Relaxed structures from a DFT study of cyclo[C(CH2CH3)CH2CH2CHCH] adsorbed on Si-terminated IrSi(011) (axes b < a < c)

They can include metastable forms and reference structures, such as a clean host or a free molecule. Learned potentials proposed many of the starting structures, and made any amorphous part.

A slab (C7H11Ir48Si48), relaxed in rev-vdW-DF2 with the first 48 atoms held:
114
Lattice="13.176 0 0 -5.5698 11.9409 0 0 0 25" pbc="T T F"
Si 6.923 2.416 6
Si -0.296 2.818 6
Si 2.237 5.401 6
Si 8.194 5.803 6
Si -2.449 8.386 6
Si 3.507 8.788 6
Si 6.04 11.371 6
Si -1.179 11.774 6
Ir 0.398 0.6 6.788
Ir 4.62 2.107 6.788
Ir 8.888 3.585 6.788
Ir -0.066 5.092 6.788
Ir 4.201 6.571 6.788
Ir 8.423 8.078 6.788
Ir -0.485 9.556 6.788
Ir 3.737 11.063 6.788
Ir 6.696 0.194 7.05
Ir 10.963 1.672 7.05
Ir 2.009 3.179 7.05
Ir 6.277 4.657 7.05
Ir -2.677 6.164 7.05
Ir 1.59 7.643 7.05
Ir 5.812 9.15 7.05
Ir -3.096 10.628 7.05
Si 2.703 0.961 7.837
Si 8.66 1.364 7.837
Si 11.193 3.947 7.837
Si 3.973 4.349 7.837
Si 6.506 6.932 7.837
Si -0.713 7.334 7.837
Si 1.82 9.917 7.837
Si 7.777 10.319 7.837
Si 12.434 0.724 8.916
Si 5.215 1.126 8.916
Si 7.747 3.709 8.916
Si 0.528 4.111 8.916
Si 3.061 6.694 8.916
Si 9.018 7.096 8.916
Si -1.625 9.68 8.916
Si 4.331 10.082 8.916
Ir 10.131 0.415 9.704
Ir 1.222 1.894 9.704
Ir 5.444 3.401 9.704
Ir 9.712 4.879 9.704
Ir 0.758 6.386 9.704
Ir 5.025 7.864 9.704
Ir -3.929 9.371 9.704
Ir 0.339 10.849 9.704
Ir 7.521 1.503 9.908
Ir -1.374 2.974 9.904
Ir 2.834 4.492 9.901
Ir 7.109 5.957 9.91
Ir -1.851 7.477 9.905
Ir 2.425 8.945 9.911
Ir 6.63 10.45 9.898
Ir -2.256 11.932 9.933
Si 3.488 2.293 10.715
Si 9.501 2.651 10.733
Si -1.17 5.254 10.726
Si 7.315 8.244 10.733
Si 0.13 8.617 10.733
Si 2.621 11.227 10.738
Si -4.545 11.6 10.713
Si 4.817 5.633 10.751
Si 0.135 2.1 11.914
Si 6.136 2.496 11.883
Si 8.577 5.112 11.879
Si 1.451 5.472 11.882
Si 3.897 8.095 11.888
Si -3.29 8.483 11.917
Si -0.78 11.073 11.859
Si 5.224 11.423 11.868
Ir 10.975 1.83 12.549
Ir -2.536 6.245 12.548
Ir 6.832 0.277 12.582
Ir 2.152 3.258 12.573
Ir 6.279 4.821 12.603
Ir 1.592 7.808 12.588
Ir 5.952 9.212 12.557
Ir -3.073 10.79 12.602
Ir 4.171 1.319 12.714
Ir 7.458 11.786 12.691
Ir 8.372 2.87 12.803
Ir -0.495 4.308 12.786
Ir 3.68 5.855 12.807
Ir 7.986 7.297 12.762
Ir -1.011 8.833 12.788
Ir 3.297 10.292 12.8
Si 9.091 0.634 13.403
Si 4.389 3.589 13.402
Si 10.352 4.031 13.391
Si -0.289 6.59 13.402
Si 5.657 7.022 13.425
Si 0.962 9.999 13.408
Si 1.827 1.036 13.588
Si 8.161 9.597 13.603
C -3.137 10.836 14.82
H -2.102 10.608 15.116
C 1.97 0.294 15.348
C -4.18 9.815 15.305
H 12.945 0.222 15.393
H -3.723 8.848 15.57
H 4 0.953 15.676
H 2.497 3.013 15.836
C 0.623 0.035 16.071
C 3.044 0.939 16.235
C 8.248 10.487 16.458
H 7.237 10.082 16.62
C 2.709 2.356 16.696
H 0.485 0.699 16.937
H 3.217 0.288 17.114
H 1.823 2.376 17.348
H 3.545 2.795 17.26
H -4.362 10.342 17.395

A slab (C7H11Ir48Si48), relaxed in rev-vdW-DF2 with the first 48 atoms held:
114
Lattice="13.176 0 0 -5.5698 11.9409 0 0 0 25" pbc="T T F"
Si 6.923 2.416 6
Si -0.296 2.818 6
Si 2.237 5.401 6
Si 8.194 5.803 6
Si -2.449 8.386 6
Si 3.507 8.788 6
Si 6.04 11.371 6
Si -1.179 11.774 6
Ir 0.398 0.6 6.788
Ir 4.62 2.107 6.788
Ir 8.888 3.585 6.788
Ir -0.066 5.092 6.788
Ir 4.201 6.571 6.788
Ir 8.423 8.078 6.788
Ir -0.485 9.556 6.788
Ir 3.737 11.063 6.788
Ir 6.696 0.194 7.05
Ir 10.963 1.672 7.05
Ir 2.009 3.179 7.05
Ir 6.277 4.657 7.05
Ir -2.677 6.164 7.05
Ir 1.59 7.643 7.05
Ir 5.812 9.15 7.05
Ir -3.096 10.628 7.05
Si 2.703 0.961 7.837
Si 8.66 1.364 7.837
Si 11.193 3.947 7.837
Si 3.973 4.349 7.837
Si 6.506 6.932 7.837
Si -0.713 7.334 7.837
Si 1.82 9.917 7.837
Si 7.777 10.319 7.837
Si 12.434 0.724 8.916
Si 5.215 1.126 8.916
Si 7.747 3.709 8.916
Si 0.528 4.111 8.916
Si 3.061 6.694 8.916
Si 9.018 7.096 8.916
Si -1.625 9.68 8.916
Si 4.331 10.082 8.916
Ir 10.131 0.415 9.704
Ir 1.222 1.894 9.704
Ir 5.444 3.401 9.704
Ir 9.712 4.879 9.704
Ir 0.758 6.386 9.704
Ir 5.025 7.864 9.704
Ir -3.929 9.371 9.704
Ir 0.339 10.849 9.704
Ir 7.522 1.501 9.911
Ir -1.375 2.972 9.908
Ir 2.835 4.482 9.91
Ir 7.11 5.948 9.898
Ir -1.853 7.474 9.905
Ir 2.431 8.945 9.905
Ir 6.638 10.461 9.93
Ir -2.255 11.93 9.901
Si 9.508 2.643 10.737
Si -1.172 5.253 10.733
Si 4.82 5.636 10.733
Si 7.306 8.247 10.712
Si 0.128 8.623 10.725
Si 2.626 11.223 10.732
Si -4.526 11.595 10.711
Si 3.51 2.268 10.751
Si 0.111 2.137 11.883
Si 6.13 2.474 11.887
Si 8.585 5.083 11.868
Si 1.451 5.453 11.879
Si 3.95 8.064 11.916
Si -3.281 8.47 11.913
Si -0.785 11.089 11.881
Si 5.236 11.438 11.857
Ir -2.539 6.24 12.549
Ir 1.604 7.803 12.548
Ir 6.845 0.264 12.587
Ir 10.98 1.831 12.582
Ir 2.157 3.247 12.606
Ir 6.274 4.808 12.555
Ir 5.946 9.238 12.597
Ir -3.089 10.787 12.568
Ir 7.97 7.263 12.69
Ir 7.479 11.8 12.708
Ir 4.194 1.331 12.806
Ir 8.375 2.859 12.8
Ir -0.497 4.321 12.803
Ir 3.681 5.843 12.764
Ir -1.014 8.833 12.785
Ir 3.304 10.279 12.785
Si 9.097 0.62 13.408
Si 1.842 1.009 13.406
Si 4.415 3.616 13.424
Si 10.349 4.028 13.403
Si -0.281 6.606 13.39
Si 0.967 9.986 13.4
Si 5.694 6.974 13.604
Si 8.209 9.555 13.584
C 6.005 9.206 14.818
H 5.336 10.034 15.095
C 5.547 7.821 15.307
C 7.46 9.412 15.342
H 8.414 7.43 15.448
H 4.481 7.811 15.588
H 7.281 11.555 15.552
C 7.826 8.106 16.096
C 7.609 10.696 16.171
H -4.493 10.866 16.37
C 6.489 7.428 16.451
H 6.592 6.338 16.57
H 8.449 8.312 16.981
H 5.753 10.566 17.326
H 6.096 7.826 17.401
C 6.833 10.707 17.49
H 6.967 11.668 18.007
H 7.177 9.914 18.171

A slab (C7H11Ir48Si48), relaxed in rev-vdW-DF2 with the first 48 atoms held:
114
Lattice="13.176 0 0 -5.5698 11.9409 0 0 0 25" pbc="T T F"
Si 6.923 2.416 6
Si -0.296 2.818 6
Si 2.237 5.401 6
Si 8.194 5.803 6
Si -2.449 8.386 6
Si 3.507 8.788 6
Si 6.04 11.371 6
Si -1.179 11.774 6
Ir 0.398 0.6 6.788
Ir 4.62 2.107 6.788
Ir 8.888 3.585 6.788
Ir -0.066 5.092 6.788
Ir 4.201 6.571 6.788
Ir 8.423 8.078 6.788
Ir -0.485 9.556 6.788
Ir 3.737 11.063 6.788
Ir 6.696 0.194 7.05
Ir 10.963 1.672 7.05
Ir 2.009 3.179 7.05
Ir 6.277 4.657 7.05
Ir -2.677 6.164 7.05
Ir 1.59 7.643 7.05
Ir 5.812 9.15 7.05
Ir -3.096 10.628 7.05
Si 2.703 0.961 7.837
Si 8.66 1.364 7.837
Si 11.193 3.947 7.837
Si 3.973 4.349 7.837
Si 6.506 6.932 7.837
Si -0.713 7.334 7.837
Si 1.82 9.917 7.837
Si 7.777 10.319 7.837
Si 12.434 0.724 8.916
Si 5.215 1.126 8.916
Si 7.747 3.709 8.916
Si 0.528 4.111 8.916
Si 3.061 6.694 8.916
Si 9.018 7.096 8.916
Si -1.625 9.68 8.916
Si 4.331 10.082 8.916
Ir 10.131 0.415 9.704
Ir 1.222 1.894 9.704
Ir 5.444 3.401 9.704
Ir 9.712 4.879 9.704
Ir 0.758 6.386 9.704
Ir 5.025 7.864 9.704
Ir -3.929 9.371 9.704
Ir 0.339 10.849 9.704
Ir 7.521 1.503 9.906
Ir -1.374 2.973 9.906
Ir 2.834 4.492 9.903
Ir 7.109 5.956 9.909
Ir -1.851 7.476 9.905
Ir 2.423 8.943 9.911
Ir 6.633 10.455 9.899
Ir -2.26 11.926 9.935
Si 3.489 2.291 10.712
Si 9.501 2.65 10.734
Si -1.17 5.253 10.726
Si 4.816 5.633 10.748
Si 7.319 8.243 10.722
Si 0.126 8.618 10.736
Si 2.623 11.227 10.732
Si -4.543 11.601 10.724
Si 0.131 2.102 11.912
Si 6.133 2.492 11.879
Si 8.578 5.104 11.876
Si 1.447 5.467 11.882
Si 3.889 8.092 11.883
Si -3.287 8.484 11.915
Si -0.791 11.073 11.862
Si 5.226 11.428 11.868
Ir -2.538 6.245 12.547
Ir 5.949 9.209 12.529
Ir 6.833 0.273 12.569
Ir 10.973 1.833 12.556
Ir 2.145 3.25 12.576
Ir 6.277 4.822 12.598
Ir 1.587 7.807 12.589
Ir -3.083 10.79 12.632
Ir 4.168 1.323 12.709
Ir 7.461 11.798 12.701
Ir 8.368 2.868 12.804
Ir -0.499 4.308 12.789
Ir 3.676 5.857 12.803
Ir 7.984 7.29 12.754
Ir -1.014 8.835 12.793
Ir 3.298 10.29 12.793
Si 9.089 0.632 13.401
Si 4.385 3.597 13.386
Si 10.349 4.031 13.394
Si -0.292 6.59 13.404
Si 5.655 7.024 13.417
Si 0.963 10 13.405
Si 1.815 1.032 13.627
Si 8.151 9.569 13.579
C -3.198 10.81 14.861
H 4.28 0.905 15.177
H -2.241 10.359 15.166
C -4.439 10.004 15.317
H 7.005 11.365 15.328
C 2.194 0.318 15.392
H 2.892 2.99 15.834
C 3.494 0.896 15.964
H -4.164 9.148 15.951
C 7.788 11.002 16.023
C 1.073 0.235 16.44
H 0.509 1.175 16.549
C 3.345 2.293 16.558
H 3.864 0.196 16.74
H 4.321 2.702 16.861
H 7.26 10.539 16.869
H 1.538 0.019 17.421
H 2.696 2.283 17.446

A slab (C7H11Ir48Si48), relaxed in rev-vdW-DF2 with the first 48 atoms held:
114
Lattice="13.176 0 0 -5.5698 11.9409 0 0 0 25" pbc="T T F"
Si 6.923 2.416 6
Si -0.296 2.818 6
Si 2.237 5.401 6
Si 8.194 5.803 6
Si -2.449 8.386 6
Si 3.507 8.788 6
Si 6.04 11.371 6
Si -1.179 11.774 6
Ir 0.398 0.6 6.788
Ir 4.62 2.107 6.788
Ir 8.888 3.585 6.788
Ir -0.066 5.092 6.788
Ir 4.201 6.571 6.788
Ir 8.423 8.078 6.788
Ir -0.485 9.556 6.788
Ir 3.737 11.063 6.788
Ir 6.696 0.194 7.05
Ir 10.963 1.672 7.05
Ir 2.009 3.179 7.05
Ir 6.277 4.657 7.05
Ir -2.677 6.164 7.05
Ir 1.59 7.643 7.05
Ir 5.812 9.15 7.05
Ir -3.096 10.628 7.05
Si 2.703 0.961 7.837
Si 8.66 1.364 7.837
Si 11.193 3.947 7.837
Si 3.973 4.349 7.837
Si 6.506 6.932 7.837
Si -0.713 7.334 7.837
Si 1.82 9.917 7.837
Si 7.777 10.319 7.837
Si 12.434 0.724 8.916
Si 5.215 1.126 8.916
Si 7.747 3.709 8.916
Si 0.528 4.111 8.916
Si 3.061 6.694 8.916
Si 9.018 7.096 8.916
Si -1.625 9.68 8.916
Si 4.331 10.082 8.916
Ir 10.131 0.415 9.704
Ir 1.222 1.894 9.704
Ir 5.444 3.401 9.704
Ir 9.712 4.879 9.704
Ir 0.758 6.386 9.704
Ir 5.025 7.864 9.704
Ir -3.929 9.371 9.704
Ir 0.339 10.849 9.704
Ir 7.519 1.502 9.904
Ir -1.371 2.977 9.904
Ir 2.833 4.488 9.942
Ir 7.12 5.961 9.898
Ir -1.851 7.47 9.912
Ir 2.428 8.943 9.906
Ir 6.638 10.452 9.911
Ir -2.263 11.921 9.899
Si 3.5 2.277 10.725
Si 9.497 2.655 10.718
Si -1.177 5.252 10.736
Si 4.849 5.626 10.703
Si 0.134 8.616 10.732
Si 2.631 11.221 10.734
Si -4.554 11.608 10.733
Si 7.314 8.238 10.752
Si 0.15 2.099 11.914
Si 6.098 2.496 11.906
Si 8.592 5.121 11.879
Si 1.432 5.451 11.863
Si 3.915 8.104 11.882
Si -3.245 8.444 11.886
Si -0.787 11.062 11.87
Si 5.252 11.417 11.877
Ir 10.971 1.831 12.525
Ir -3.1 10.784 12.548
Ir 6.838 0.268 12.552
Ir 2.146 3.254 12.648
Ir 6.288 4.818 12.555
Ir -2.527 6.235 12.592
Ir 1.604 7.797 12.568
Ir 5.96 9.215 12.609
Ir 4.177 1.306 12.704
Ir 3.674 5.825 12.696
Ir 8.359 2.862 12.782
Ir -0.499 4.306 12.794
Ir 7.997 7.301 12.808
Ir -1.001 8.832 12.793
Ir 3.308 10.287 12.804
Ir 7.482 11.815 12.768
Si 9.092 0.634 13.388
Si 10.335 4.015 13.397
Si -0.277 6.592 13.405
Si 5.641 6.975 13.409
Si 8.218 9.587 13.426
Si 0.976 9.995 13.398
Si 1.867 0.993 13.619
Si 4.432 3.596 13.585
C 2.257 3.176 14.879
H 4.095 0.817 15.19
H 12.359 1.401 15.2
H 1.452 3.852 15.196
C 3.667 3.62 15.334
C 2.069 1.71 15.376
H 3.681 4.667 15.68
H -0.464 3.046 15.753
C 3.452 1.3 15.957
C -0.43 1.985 16.052
C 0.975 1.538 16.438
C 4.111 2.613 16.398
H 5.205 2.529 16.489
H 0.948 0.471 16.723
H 3.342 0.565 16.77
H 12.049 1.856 16.893
H 1.296 2.086 17.346
H 3.722 2.923 17.383
